Relaxed structures from a DFT study of interstitial O in amorphous In-Zn oxide (In:Zn = 1:1)

They can include metastable forms and reference structures, such as a clean host or a free molecule. Learned potentials proposed many of the starting structures, and made any amorphous part.

A periodic cell (In36O91Zn36), relaxed in r2SCAN:
163
Lattice="12.7562 0 0 0 12.7562 0 0 0 12.7562" pbc="T T T"
O 10.879 12.415 0.131
In 8.351 5.991 0.236
O 0.459 7.096 0.187
In 8.984 0.999 0.27
In 4.802 7.623 0.269
O 6.855 1.626 0.563
O 2.042 3.77 0.692
O 3.938 11.1 0.658
O 3.437 1.033 0.848
In 11.207 10.416 0.802
O 6.99 7.465 0.879
In 5.443 12.722 0.88
Zn 4.007 4.373 0.987
O 0.713 10.44 1.025
In 10.829 4.223 1.08
O 10.323 6.277 1.113
In 2.045 12.202 1.094
O 10.446 2.198 1.194
O 3.583 6.186 1.195
O 6.658 10.916 1.173
Zn 11.836 0.842 1.297
O 9.309 9.706 1.31
O 7.605 4.719 1.705
Zn 6.714 3.049 1.87
O 0.717 1.277 2.023
O 8.88 0.259 2.177
Zn 4.993 10.228 2.185
O 12.559 4.771 2.346
In 0.078 6.851 2.335
O 4.906 8.307 2.282
O 4.843 3.356 2.405
O 11.72 8.608 2.365
In 8.235 11.136 2.591
Zn 3.875 1.702 2.653
In 1.422 3.433 2.677
O 11.572 11.293 2.756
O 1.714 8.044 2.885
O 5.033 0.201 3.009
In 6.762 7.447 3.072
In 0.699 9.882 3.112
In 3.466 6.99 3.183
O 10.175 3.794 3.278
In 9.834 8.632 3.278
O 1.946 11.713 3.277
Zn 8.537 4.868 3.365
In 9.638 1.717 3.461
O 8.782 6.821 3.462
O 7.749 9.308 3.505
O 7.482 2.318 3.557
O 10.402 10.866 3.593
O 2.585 4.943 3.942
O 5.308 6.065 3.91
O 2.547 1.954 4
Zn 6.56 0.596 4.061
In 0.773 0.734 4.079
Zn 4.594 4.267 4.07
O 4.877 10.367 4.087
Zn 3.708 11.819 4.314
O 11.412 0.898 4.397
In 11.713 4.56 4.438
O 12.644 6.455 4.55
O 7.656 11.841 4.529
O 0.4 3.07 4.676
O 12.712 9.683 5.04
Zn 11.413 11.711 5.064
In 6.59 9.974 5.223
O 8.273 4.851 5.306
Zn 1.692 6.422 5.498
Zn 8.865 6.756 5.481
O 6.795 7.793 5.502
O 10.062 8.359 5.477
In 7.462 2.959 5.562
O 3.321 7.474 5.554
O 9.216 1.662 5.657
In 2.306 3.425 5.702
Zn 11.963 7.97 5.656
O 4.48 3.337 5.764
Zn 5.119 6.633 5.773
O 0.508 12.303 5.894
O 6.554 1.069 6.047
Zn 11.111 2.066 6.098
O 3.598 12.64 6.103
Zn 4.67 1.493 6.291
Zn 1.104 10.353 6.34
O 11.034 4.109 6.411
In 8.456 12.524 6.418
O 10.404 11.504 6.687
O 7.996 10.454 6.834
O 1.634 5.052 6.876
Zn 1.921 0.337 6.988
Zn 3.816 8.69 7.048
Zn 9.746 9.61 6.999
O 5.316 9.994 6.962
O 12.525 7.086 7.293
Zn 7.257 7.186 7.288
Zn 9.257 4.425 7.394
Zn 12.384 5.158 7.382
O 2.668 10.271 7.365
O 2.044 2.237 7.474
O 7.372 3.419 7.566
O 5.584 6.266 7.609
O 9.031 6.367 7.555
O 11.472 1.341 7.844
In 4.342 11.6 7.983
O 0.03 10.063 8.096
In 11.929 11.977 8.052
O 4.843 0.979 8.303
Zn 6.834 10.002 8.267
Zn 6.726 1.677 8.381
O 8.2 0.379 8.499
In 5.978 4.532 8.627
Zn 2.021 4.776 8.773
O 1.043 12.746 8.758
Zn 3.541 2.223 8.939
O 7.411 8.315 8.897
O 10.17 9.008 8.895
In 0.435 2.082 9.025
O 3.929 4.132 9.015
O 0.087 4.158 9.02
O 4.044 8.236 8.988
In 12.113 8.187 8.959
Zn 1.763 10.143 9.101
O 9.65 3.535 9.193
In 9.946 1.36 9.415
O 5.876 11.1 9.472
In 9.08 7.135 9.569
In 5.837 7.48 9.888
O 3.162 11.261 9.926
O 10.923 12.057 9.895
O 6.524 2.891 10.019
O 7.292 5.73 9.955
O 11.118 6.523 10.085
O 1.076 8.585 10.167
O 2.255 1.983 10.403
In 11.215 4.221 10.446
In 2.836 7.418 10.417
Zn 10.198 10.303 10.422
In 7.38 12.232 10.409
Zn 2.101 0.009 10.468
Zn 8.132 3.889 10.509
O 11.69 1.98 10.587
O 2.101 5.491 10.653
Zn 3.942 4.636 10.918
O 8.602 1.091 11.05
O 4.666 6.421 11.226
O 8.501 10.691 11.24
Zn 12.005 0.14 11.342
In 4.563 10.629 11.352
O 5.599 12.73 11.527
Zn 5.884 2.061 11.631
O 5.862 8.966 11.6
O 8.998 7.618 11.662
O 11.576 9.278 11.799
O 9.322 4.402 11.926
O 3.13 8.79 12.02
O 1.032 12.582 12.025
O 4.47 3.316 12.14
In 11.162 7.124 12.145
O 12.08 4.734 12.209
Zn 2.7 2.282 12.291
In 1.054 9.024 12.313
Zn 1.173 5.218 12.413
In 7.772 9.275 12.613

A periodic cell (In36O91Zn36), relaxed in HSE06:
163
Lattice="12.7562 0 0 0 12.7562 0 0 0 12.7562" pbc="T T T"
In 8.354 5.991 0.242
O 0.42 7.076 0.181
O 10.884 12.411 0.153
In 8.978 0.993 0.284
In 4.79 7.639 0.266
O 6.86 1.626 0.572
O 3.957 11.099 0.642
O 2.05 3.775 0.706
O 3.435 1.011 0.84
In 11.216 10.422 0.826
O 6.994 7.471 0.864
In 5.45 12.724 0.881
Zn 4.01 4.368 0.991
O 0.717 10.412 1.029
In 10.841 4.223 1.069
O 10.322 6.259 1.085
In 2.058 12.174 1.078
O 10.423 2.212 1.186
O 3.625 6.189 1.203
O 6.679 10.935 1.188
Zn 11.827 0.871 1.296
O 9.315 9.724 1.325
O 7.62 4.722 1.705
Zn 6.719 3.059 1.882
O 0.712 1.292 2.015
O 8.899 0.258 2.19
Zn 5.021 10.239 2.189
O 12.56 4.775 2.335
In 0.078 6.845 2.339
O 4.918 8.319 2.269
O 4.845 3.353 2.411
O 11.709 8.585 2.378
Zn 3.876 1.695 2.642
In 8.248 11.138 2.606
In 1.418 3.441 2.678
O 1.723 8.026 2.843
O 11.589 11.258 2.783
O 5.052 0.207 2.998
In 6.767 7.461 3.039
In 0.71 9.861 3.114
In 3.482 7.004 3.163
O 1.955 11.705 3.247
O 10.191 3.797 3.277
In 9.839 8.64 3.3
Zn 8.56 4.881 3.367
O 8.768 6.839 3.447
In 9.638 1.735 3.456
O 7.752 9.31 3.51
O 7.502 2.328 3.567
O 10.449 10.863 3.613
O 2.586 4.961 3.936
O 5.322 6.084 3.889
In 0.788 0.722 4.04
O 2.534 1.958 3.976
Zn 6.58 0.598 4.056
Zn 4.577 4.284 4.063
O 4.904 10.381 4.091
Zn 3.713 11.816 4.314
O 11.425 0.947 4.37
In 11.723 4.552 4.431
O 12.652 6.427 4.545
O 7.668 11.838 4.536
O 0.42 3.092 4.662
O 0.051 9.585 5.033
Zn 11.369 11.816 5.072
In 6.599 9.971 5.229
O 8.294 4.843 5.314
Zn 1.732 6.38 5.455
Zn 8.808 6.792 5.475
O 3.336 7.482 5.539
O 6.833 7.797 5.532
O 10.072 8.354 5.475
In 7.498 2.95 5.57
O 9.222 1.639 5.653
O 4.439 3.325 5.746
In 2.296 3.411 5.703
Zn 5.136 6.651 5.749
Zn 11.974 7.935 5.658
O 0.504 12.3 5.841
O 6.56 1.081 6.037
Zn 11.103 2.076 6.114
O 3.586 12.638 6.106
Zn 4.673 1.489 6.29
O 11.045 4.106 6.399
Zn 1.086 10.362 6.356
In 8.44 12.525 6.431
O 10.4 11.517 6.696
O 7.993 10.464 6.838
O 1.638 5.043 6.869
Zn 1.894 0.333 6.973
Zn 9.746 9.613 6.989
O 5.311 10.005 6.957
Zn 3.806 8.697 7.053
O 12.496 7.074 7.321
Zn 7.226 7.161 7.339
Zn 9.261 4.452 7.38
Zn 12.399 5.147 7.38
O 2.666 10.282 7.381
O 2.021 2.23 7.472
O 7.351 3.424 7.559
O 5.559 6.238 7.58
O 9.017 6.383 7.573
O 11.462 1.325 7.852
In 4.337 11.601 7.981
O 0.019 10.069 8.106
In 11.906 11.967 8.079
O 4.835 0.974 8.295
Zn 6.819 9.999 8.261
Zn 6.719 1.685 8.39
O 8.198 0.389 8.507
In 5.963 4.533 8.615
Zn 2.023 4.767 8.771
O 1.022 12.74 8.75
Zn 3.523 2.214 8.934
O 7.393 8.322 8.922
O 10.175 9.005 8.902
In 0.423 2.072 9.028
O 0.085 4.142 9.025
O 3.932 4.119 9.02
O 4.046 8.208 8.994
In 12.111 8.185 8.965
Zn 1.76 10.144 9.109
O 9.659 3.534 9.185
In 9.94 1.362 9.426
O 5.879 11.121 9.465
In 9.076 7.154 9.573
O 7.262 5.746 9.923
In 5.832 7.496 9.919
O 3.168 11.263 9.936
O 10.91 12.047 9.905
O 6.529 2.901 10.021
O 11.105 6.533 10.112
O 1.064 8.586 10.177
O 2.244 1.968 10.403
In 11.208 4.224 10.441
In 2.832 7.428 10.424
Zn 10.188 10.294 10.439
In 7.387 12.224 10.415
Zn 2.08 0 10.467
Zn 8.131 3.93 10.473
O 11.682 1.965 10.574
O 2.106 5.508 10.645
Zn 3.946 4.649 10.915
O 8.617 1.055 11.066
O 4.665 6.435 11.234
O 8.48 10.675 11.24
In 4.58 10.658 11.347
Zn 11.992 0.13 11.351
O 5.623 12.722 11.538
Zn 5.896 2.074 11.639
O 5.847 8.988 11.617
O 8.981 7.624 11.662
O 11.565 9.281 11.831
O 9.307 4.434 11.902
O 3.105 8.768 12.032
O 1.026 12.557 12.032
O 4.463 3.318 12.132
In 11.132 7.154 12.149
O 12.089 4.647 12.201
Zn 2.702 2.282 12.298
In 1.041 8.99 12.33
Zn 1.155 5.2 12.395
In 7.772 9.282 12.628

A periodic cell (In36O91Zn36, charge -1, net moment 1 μB), relaxed in r2SCAN:
163
Lattice="12.7562 0 0 0 12.7562 0 0 0 12.7562" pbc="T T T"
O 0.47 7.188 0.147
In 8.996 0.943 0.293
In 8.368 5.991 0.298
In 4.698 7.623 0.287
O 10.943 12.333 0.274
O 6.843 1.638 0.563
O 2.053 3.78 0.574
O 3.901 11.121 0.718
Zn 4.039 4.297 0.95
O 6.904 7.401 0.87
In 5.454 12.729 0.943
O 3.502 1.082 0.968
In 10.837 4.186 1.095
In 11.096 10.352 1.062
O 10.435 2.159 1.226
O 3.575 6.102 1.216
O 10.387 6.266 1.155
O 9.18 9.507 1.248
O 0.599 10.569 1.173
O 6.611 10.901 1.212
In 2.082 12.26 1.233
Zn 11.839 0.778 1.518
O 7.626 4.696 1.733
Zn 6.74 3.025 1.893
O 0.8 1.371 2.06
O 8.688 0.259 2.182
Zn 4.988 10.192 2.219
In 0.043 6.818 2.27
O 4.813 8.267 2.306
O 4.87 3.358 2.438
O 12.604 4.699 2.393
O 11.757 8.608 2.41
In 1.507 3.405 2.54
In 8.243 11.061 2.598
Zn 3.897 1.719 2.794
O 1.721 7.939 2.896
O 5.052 0.221 3.108
In 6.692 7.425 3.057
In 0.884 9.796 3.116
In 3.418 6.85 3.214
O 10.332 10.681 3.192
O 10.213 3.784 3.305
In 9.779 8.599 3.263
In 9.691 1.672 3.396
Zn 8.565 4.852 3.382
O 1.969 11.711 3.365
O 8.723 6.813 3.456
O 7.634 9.267 3.521
O 11.447 0.419 3.595
O 7.551 2.334 3.586
O 2.56 4.81 3.904
Zn 6.657 0.602 4.047
O 2.454 2.028 4.045
O 5.26 6.06 3.992
In 0.714 0.76 4.142
Zn 4.622 4.23 4.127
O 4.845 10.336 4.12
Zn 3.749 11.826 4.386
In 11.757 4.55 4.462
O 12.63 6.461 4.528
O 7.674 11.81 4.554
Zn 11.227 11.458 4.69
O 0.088 2.796 5.041
O 12.693 9.76 4.955
O 8.249 4.878 5.301
In 6.57 9.964 5.257
Zn 8.806 6.769 5.493
O 10.03 8.355 5.486
O 9.479 1.632 5.575
In 7.675 2.933 5.593
O 3.248 7.501 5.649
O 6.768 7.784 5.57
Zn 11.919 8.011 5.551
In 2.265 3.416 5.724
O 4.443 3.314 5.801
Zn 1.544 6.627 5.793
Zn 5.057 6.684 5.848
O 0.456 12.391 5.93
O 6.688 1.102 6.064
O 3.635 12.678 6.14
Zn 11.237 2.31 6.247
Zn 4.772 1.5 6.319
Zn 1.042 10.436 6.338
In 8.515 12.507 6.409
O 10.969 4.309 6.467
O 10.434 11.481 6.466
O 1.606 5.031 6.892
O 7.994 10.448 6.876
Zn 1.931 0.359 6.993
Zn 9.746 9.619 7.015
O 5.274 10.012 6.989
Zn 3.727 8.761 7.13
O 12.646 7.134 7.184
Zn 7.225 7.177 7.344
O 2.569 10.331 7.445
O 2.056 2.255 7.517
Zn 9.25 4.48 7.531
Zn 12.381 5.192 7.455
O 7.442 3.425 7.587
O 9.013 6.404 7.588
O 5.565 6.233 7.661
O 11.457 1.381 7.889
In 11.875 12.024 7.931
O 12.663 10.078 7.991
In 4.324 11.619 8.04
O 4.922 0.994 8.304
Zn 6.811 9.979 8.285
Zn 6.804 1.666 8.403
O 8.266 0.371 8.492
In 5.986 4.486 8.648
O 1.022 12.721 8.723
Zn 2.037 4.716 8.779
Zn 3.569 2.177 8.949
In 12.089 8.185 8.876
O 10.15 8.999 8.908
O 0.082 4.126 9.043
O 3.942 4.097 9.036
O 4.019 8.213 9.012
O 7.368 8.3 8.961
In 0.455 2.037 9.09
Zn 1.545 10.351 9.201
O 9.665 3.52 9.268
In 9.985 1.322 9.495
O 5.896 11.104 9.485
In 9.064 7.141 9.6
O 10.88 12.045 9.835
In 5.78 7.433 9.904
O 3.226 11.345 9.914
O 6.564 2.861 10.039
O 7.272 5.694 9.977
O 11.118 6.512 10.059
O 0.995 8.537 10.084
O 2.281 1.903 10.374
In 2.756 7.469 10.44
In 7.387 12.203 10.422
In 11.243 4.18 10.496
Zn 10.239 10.293 10.496
Zn 1.98 12.675 10.548
Zn 8.139 3.889 10.574
O 2.083 5.5 10.618
O 11.722 1.913 10.658
Zn 3.896 4.629 10.937
O 0.694 11.097 11.005
O 8.605 1.044 11.085
O 8.489 10.654 11.243
O 4.592 6.422 11.255
In 4.522 10.65 11.386
Zn 12.055 12.659 11.397
Zn 5.862 2.022 11.631
O 5.786 8.958 11.621
O 5.61 12.697 11.577
O 8.976 7.55 11.679
O 11.44 9.287 11.927
O 9.341 4.383 11.991
O 3.031 8.844 12.035
O 4.43 3.253 12.098
In 11.173 7.134 12.139
O 12.094 4.757 12.244
In 0.915 9.286 12.191
O 1.147 0.342 12.275
Zn 2.624 2.166 12.302
Zn 1.188 5.295 12.386
In 7.7 9.223 12.571

A periodic cell (In36O91Zn36, charge -1, net moment 1 μB), relaxed in HSE06:
163
Lattice="12.7562 0 0 0 12.7562 0 0 0 12.7562" pbc="T T T"
O 0.437 7.163 0.159
In 8.979 0.947 0.311
In 8.364 5.978 0.293
In 4.69 7.659 0.264
O 10.928 12.316 0.296
O 6.838 1.656 0.585
O 2.077 3.809 0.607
O 3.917 11.135 0.703
O 6.91 7.404 0.835
In 5.458 12.747 0.942
O 3.495 1.074 0.954
Zn 4.056 4.337 0.965
In 10.841 4.171 1.076
O 10.376 6.231 1.127
In 11.093 10.342 1.077
O 10.417 2.16 1.224
O 3.617 6.146 1.232
O 0.594 10.531 1.192
O 6.63 10.945 1.227
In 2.089 12.245 1.219
O 9.172 9.519 1.259
Zn 11.818 0.774 1.53
O 7.606 4.727 1.75
Zn 6.726 3.051 1.923
O 0.791 1.37 2.044
O 8.694 0.259 2.193
Zn 5.028 10.232 2.228
In 0.047 6.808 2.279
O 4.856 8.311 2.269
O 12.598 4.695 2.392
O 11.743 8.578 2.418
In 1.484 3.412 2.541
O 4.846 3.384 2.464
In 8.256 11.061 2.609
Zn 3.899 1.726 2.776
O 1.718 7.927 2.92
In 6.726 7.432 2.991
O 5.058 0.237 3.103
In 0.875 9.782 3.124
In 3.486 6.944 3.184
O 10.343 10.676 3.199
O 10.22 3.773 3.298
In 9.791 8.61 3.296
O 1.971 11.707 3.341
In 9.689 1.673 3.398
Zn 8.588 4.865 3.383
O 8.727 6.83 3.442
O 7.634 9.267 3.524
O 11.444 0.43 3.599
O 7.562 2.341 3.597
O 5.296 6.091 3.95
Zn 6.672 0.601 4.046
O 2.428 2.074 4.001
O 2.511 4.897 3.976
In 0.715 0.759 4.113
Zn 4.572 4.282 4.139
O 4.869 10.349 4.13
Zn 3.749 11.824 4.386
In 11.745 4.522 4.465
O 12.628 6.42 4.521
O 7.683 11.806 4.563
Zn 11.235 11.466 4.702
O 0.09 2.783 5.035
O 12.707 9.735 4.954
O 8.285 4.871 5.309
In 6.583 9.957 5.263
Zn 1.701 6.382 5.471
Zn 8.767 6.799 5.488
O 10.056 8.346 5.482
O 9.482 1.619 5.571
In 7.706 2.929 5.596
O 3.299 7.487 5.585
O 6.828 7.792 5.613
Zn 11.959 7.966 5.594
In 2.242 3.365 5.746
O 4.394 3.295 5.777
Zn 5.112 6.705 5.815
O 0.462 12.397 5.897
O 6.698 1.113 6.062
O 3.624 12.678 6.141
Zn 4.779 1.494 6.32
Zn 11.242 2.291 6.261
Zn 1.016 10.441 6.354
In 8.517 12.504 6.416
O 10.984 4.284 6.461
O 10.438 11.49 6.481
O 1.603 5.021 6.862
O 7.997 10.456 6.877
Zn 1.913 0.345 6.998
Zn 9.749 9.613 7.005
O 5.273 10.005 6.987
Zn 3.708 8.746 7.109
O 12.537 7.123 7.251
Zn 12.395 5.206 7.439
Zn 7.216 7.153 7.398
O 2.572 10.331 7.434
O 2.039 2.237 7.536
Zn 9.26 4.497 7.513
O 7.43 3.431 7.575
O 5.558 6.208 7.632
O 9.009 6.412 7.619
O 11.456 1.365 7.906
O 12.657 10.089 8.012
In 4.325 11.607 8.028
In 11.86 12.018 7.964
O 4.909 0.988 8.299
Zn 6.806 9.977 8.281
Zn 6.8 1.669 8.394
O 8.271 0.382 8.496
In 5.982 4.486 8.636
O 1.008 12.72 8.734
Zn 2.037 4.725 8.76
In 12.075 8.191 8.906
O 10.145 9 8.925
Zn 3.561 2.179 8.955
O 0.084 4.117 9.037
O 3.946 4.097 9.033
O 4.003 8.172 8.994
O 7.352 8.307 8.992
In 0.446 2.034 9.11
Zn 1.561 10.336 9.198
O 9.676 3.522 9.265
In 9.98 1.327 9.508
O 5.906 11.132 9.47
In 9.061 7.155 9.611
O 10.862 12.045 9.845
In 5.763 7.446 9.909
O 3.24 11.329 9.914
O 6.568 2.865 10.03
O 7.242 5.704 9.957
O 11.097 6.513 10.112
O 0.983 8.545 10.1
O 2.276 1.922 10.398
In 2.745 7.483 10.438
In 7.394 12.204 10.424
Zn 8.141 3.919 10.54
In 11.245 4.193 10.481
Zn 10.22 10.292 10.505
Zn 2.015 12.689 10.52
O 2.086 5.519 10.608
O 11.713 1.906 10.652
Zn 3.903 4.654 10.92
O 0.661 11.069 11.043
O 8.614 1.019 11.104
O 8.466 10.645 11.239
O 4.588 6.45 11.256
In 4.549 10.695 11.387
Zn 12.024 12.657 11.412
Zn 5.888 2.054 11.643
O 5.775 8.992 11.627
O 5.632 12.703 11.585
O 8.957 7.551 11.683
O 9.315 4.388 11.989
O 3.005 8.824 12.046
O 11.429 9.278 11.955
O 4.46 3.303 12.107
O 1.132 0.2 12.245
O 12.105 4.667 12.238
In 11.143 7.154 12.158
In 0.904 9.26 12.214
Zn 2.682 2.216 12.306
Zn 1.166 5.28 12.361
In 7.709 9.22 12.57

A periodic cell (In36O91Zn36, charge -2), relaxed in r2SCAN:
163
Lattice="12.7562 0 0 0 12.7562 0 0 0 12.7562" pbc="T T T"
O 0.46 7.193 0.152
O 10.976 12.331 0.172
In 9.099 0.909 0.26
In 8.345 5.998 0.284
In 4.691 7.624 0.295
O 6.876 1.612 0.564
O 2.04 3.795 0.619
Zn 12.198 1.129 0.748
O 3.896 11.116 0.71
O 6.901 7.412 0.887
In 5.452 12.74 0.946
O 3.493 1.067 0.99
Zn 4.031 4.281 0.977
O 10.566 2.164 1.116
In 10.825 4.219 1.092
O 10.353 6.29 1.143
In 11.104 10.401 1.07
O 3.587 6.097 1.233
O 9.186 9.535 1.248
O 0.602 10.561 1.155
O 6.608 10.912 1.228
In 2.069 12.25 1.199
O 7.622 4.683 1.713
Zn 6.756 2.995 1.892
O 8.785 0.252 2.147
O 0.696 1.497 2.16
Zn 4.979 10.202 2.224
In 0.052 6.843 2.276
O 4.812 8.275 2.317
O 12.586 4.743 2.392
O 11.756 8.622 2.412
O 4.884 3.338 2.457
In 1.483 3.43 2.6
In 8.25 11.081 2.6
Zn 3.872 1.712 2.809
O 1.73 7.96 2.898
O 5.055 0.224 3.114
In 6.69 7.433 3.079
In 0.879 9.815 3.111
In 3.416 6.854 3.222
O 10.349 10.698 3.191
O 10.213 3.761 3.269
In 9.777 8.609 3.251
O 1.958 11.732 3.338
In 9.788 1.63 3.371
Zn 8.558 4.841 3.361
O 8.727 6.813 3.454
O 7.64 9.28 3.522
O 7.6 2.307 3.562
O 2.565 4.814 3.918
O 11.396 0.48 4.031
O 5.254 6.054 3.992
Zn 6.657 0.616 4.05
In 0.686 0.758 4.148
O 2.469 1.994 4.1
Zn 4.619 4.219 4.137
O 4.827 10.351 4.124
Zn 3.736 11.853 4.391
In 11.736 4.562 4.456
O 12.628 6.471 4.527
O 7.68 11.822 4.545
Zn 11.217 11.42 4.738
O 12.705 9.761 4.959
O 0.127 2.866 5.05
O 8.233 4.878 5.27
In 6.558 9.98 5.253
Zn 8.821 6.756 5.487
Zn 11.916 8.02 5.549
O 10.025 8.36 5.479
O 9.431 1.654 5.611
In 7.675 2.927 5.571
O 6.745 7.793 5.55
In 2.261 3.408 5.75
O 3.237 7.506 5.656
O 4.442 3.33 5.825
Zn 1.532 6.63 5.813
Zn 5.04 6.677 5.845
O 0.526 12.361 5.97
O 6.666 1.104 6.052
Zn 11.245 2.247 6.184
O 3.644 12.669 6.166
Zn 4.76 1.508 6.334
O 10.954 4.288 6.449
Zn 1.066 10.417 6.355
In 8.522 12.523 6.407
O 10.414 11.454 6.508
O 1.622 5.036 6.911
O 7.98 10.454 6.862
Zn 1.946 0.368 7.04
Zn 9.73 9.612 7.024
O 5.268 10.015 6.992
O 12.624 7.107 7.168
Zn 3.733 8.755 7.15
Zn 7.21 7.179 7.322
Zn 12.382 5.154 7.433
Zn 9.246 4.461 7.517
O 2.571 10.311 7.493
O 2.061 2.26 7.553
O 7.422 3.43 7.569
O 5.56 6.226 7.644
O 8.995 6.391 7.564
O 11.465 1.379 7.875
In 11.902 12.018 7.899
O 12.649 10.046 7.971
In 4.319 11.621 8.064
O 4.929 1.003 8.316
Zn 6.808 9.979 8.278
Zn 6.808 1.676 8.398
O 8.262 0.377 8.491
In 5.974 4.483 8.639
Zn 2.038 4.692 8.8
O 1 12.727 8.763
In 12.087 8.163 8.862
O 7.365 8.294 8.942
O 10.135 8.965 8.9
Zn 3.568 2.154 8.999
O 0.083 4.134 9.041
O 4.039 8.196 9.025
In 0.442 2.034 9.127
O 3.946 4.083 9.057
Zn 1.528 10.332 9.234
O 9.645 3.528 9.252
In 10.002 1.32 9.489
O 5.909 11.1 9.488
In 9.05 7.114 9.587
O 10.852 12.005 9.78
In 5.795 7.434 9.925
O 3.248 11.405 9.939
O 6.557 2.863 10.044
O 7.268 5.694 9.967
O 11.092 6.502 10.059
O 0.993 8.428 10.066
O 2.265 1.902 10.401
In 2.77 7.43 10.439
In 7.384 12.222 10.421
In 11.231 4.185 10.489
Zn 10.191 10.245 10.471
Zn 8.136 3.876 10.569
O 2.102 5.462 10.65
Zn 1.928 12.671 10.629
O 11.684 1.985 10.66
Zn 3.91 4.602 10.963
O 0.778 11.006 10.976
O 8.613 1.058 11.074
O 8.474 10.664 11.245
O 4.614 6.404 11.27
Zn 12.094 12.282 11.3
In 4.521 10.653 11.382
O 5.79 8.961 11.629
O 5.617 12.697 11.582
Zn 5.873 2.026 11.651
O 8.946 7.562 11.665
O 11.411 9.29 11.928
O 9.329 4.405 11.977
O 3.039 8.812 12.032
O 4.431 3.235 12.134
In 11.159 7.143 12.134
O 12.085 4.779 12.239
In 0.909 9.263 12.153
Zn 2.549 2.164 12.345
O 1.028 0.533 12.401
Zn 1.182 5.294 12.403
In 7.698 9.233 12.583

A periodic cell (In36O91Zn36, charge -2), relaxed in HSE06:
163
Lattice="12.7562 0 0 0 12.7562 0 0 0 12.7562" pbc="T T T"
O 0.433 7.183 0.159
O 10.983 12.309 0.2
In 9.098 0.914 0.277
In 8.346 5.989 0.289
In 4.665 7.642 0.286
O 6.876 1.62 0.577
O 2.043 3.805 0.62
O 3.917 11.111 0.687
Zn 12.194 1.108 0.778
O 6.899 7.411 0.86
O 3.492 1.042 0.993
Zn 4.032 4.28 0.979
In 5.462 12.75 0.952
O 10.556 2.171 1.103
In 10.835 4.214 1.078
O 10.341 6.269 1.121
In 11.1 10.379 1.086
O 3.612 6.103 1.239
O 0.603 10.525 1.158
O 6.621 10.941 1.246
In 2.097 12.201 1.177
O 9.175 9.54 1.251
O 7.617 4.699 1.727
Zn 6.757 3.007 1.912
O 8.794 0.25 2.155
O 0.668 1.564 2.171
Zn 5.014 10.211 2.233
In 0.052 6.847 2.281
O 4.814 8.286 2.296
O 12.581 4.762 2.385
O 11.737 8.602 2.426
O 4.875 3.338 2.463
In 1.477 3.459 2.593
In 8.256 11.081 2.61
Zn 3.866 1.707 2.807
O 1.727 7.954 2.906
In 6.687 7.438 3.026
O 5.067 0.234 3.115
In 0.882 9.808 3.111
In 3.424 6.866 3.2
O 10.338 10.679 3.195
O 10.232 3.752 3.265
In 9.763 8.609 3.261
O 1.959 11.729 3.308
In 9.801 1.628 3.37
Zn 8.586 4.847 3.363
O 8.701 6.826 3.438
O 7.618 9.277 3.518
O 7.621 2.311 3.572
O 2.554 4.832 3.909
O 11.405 0.456 3.967
Zn 6.677 0.617 4.05
O 5.257 6.081 3.972
In 0.677 0.777 4.125
O 2.45 2.01 4.086
Zn 4.593 4.242 4.129
O 4.845 10.36 4.132
Zn 3.74 11.855 4.39
In 11.742 4.552 4.454
O 12.628 6.452 4.529
O 7.69 11.816 4.553
Zn 11.217 11.426 4.735
O 12.724 9.751 4.95
O 0.118 2.863 5.06
O 8.272 4.865 5.28
In 6.565 9.973 5.259
Zn 8.743 6.794 5.478
Zn 11.916 8.006 5.543
O 10.025 8.357 5.467
O 9.451 1.64 5.604
In 7.712 2.918 5.574
O 6.784 7.797 5.593
In 2.252 3.392 5.748
O 3.245 7.515 5.66
O 4.411 3.316 5.801
Zn 1.555 6.604 5.785
Zn 5.053 6.697 5.825
O 0.525 12.377 5.944
O 6.683 1.113 6.05
Zn 11.244 2.267 6.22
O 3.641 12.668 6.171
Zn 4.77 1.506 6.335
O 10.966 4.294 6.446
Zn 1.05 10.438 6.365
In 8.525 12.521 6.412
O 10.418 11.463 6.512
O 1.626 5.024 6.898
O 7.978 10.464 6.864
Zn 1.932 0.374 7.032
Zn 9.727 9.614 7.008
O 5.266 10.024 6.994
O 12.623 7.113 7.173
Zn 3.726 8.762 7.164
Zn 12.396 5.159 7.429
Zn 7.178 7.154 7.382
Zn 9.243 4.489 7.5
O 2.57 10.321 7.502
O 2.05 2.261 7.56
O 7.407 3.435 7.556
O 5.537 6.191 7.617
O 8.98 6.41 7.581
O 11.461 1.367 7.893
In 11.892 12.017 7.918
O 12.642 10.055 7.977
In 4.32 11.624 8.062
O 4.926 1.002 8.312
Zn 6.802 9.977 8.275
Zn 6.813 1.68 8.397
O 8.276 0.387 8.497
In 5.966 4.48 8.63
Zn 2.045 4.678 8.792
O 0.988 12.728 8.764
In 12.09 8.163 8.856
O 10.146 8.962 8.894
Zn 3.557 2.145 9.003
O 0.087 4.128 9.038
O 4.047 8.168 9.031
O 7.35 8.302 8.975
In 0.438 2.03 9.138
O 3.953 4.071 9.064
O 9.65 3.535 9.242
Zn 1.527 10.329 9.236
In 10.008 1.322 9.507
O 5.923 11.128 9.478
In 9.051 7.133 9.588
O 10.861 12.001 9.798
O 7.242 5.706 9.939
O 3.269 11.408 9.944
O 6.567 2.867 10.043
In 5.794 7.445 9.96
O 11.083 6.513 10.067
O 0.986 8.418 10.061
O 2.254 1.887 10.41
In 2.768 7.436 10.437
In 7.402 12.216 10.425
Zn 8.139 3.913 10.536
In 11.23 4.186 10.472
Zn 10.183 10.236 10.468
O 11.678 2.011 10.647
O 2.108 5.476 10.638
Zn 1.924 12.66 10.628
Zn 3.913 4.612 10.96
O 0.795 10.984 10.987
O 8.635 1.019 11.093
O 8.458 10.638 11.23
O 4.616 6.414 11.28
Zn 12.096 12.227 11.331
In 4.562 10.696 11.372
O 5.778 8.985 11.644
O 5.648 12.69 11.596
Zn 5.887 2.043 11.66
O 8.937 7.553 11.661
O 11.406 9.281 11.945
O 9.308 4.416 11.973
O 3.011 8.777 12.043
O 4.425 3.237 12.13
In 11.146 7.139 12.133
O 12.073 4.763 12.222
In 0.9 9.238 12.153
O 1.036 0.498 12.427
Zn 2.548 2.157 12.361
Zn 1.165 5.286 12.379
In 7.706 9.221 12.578
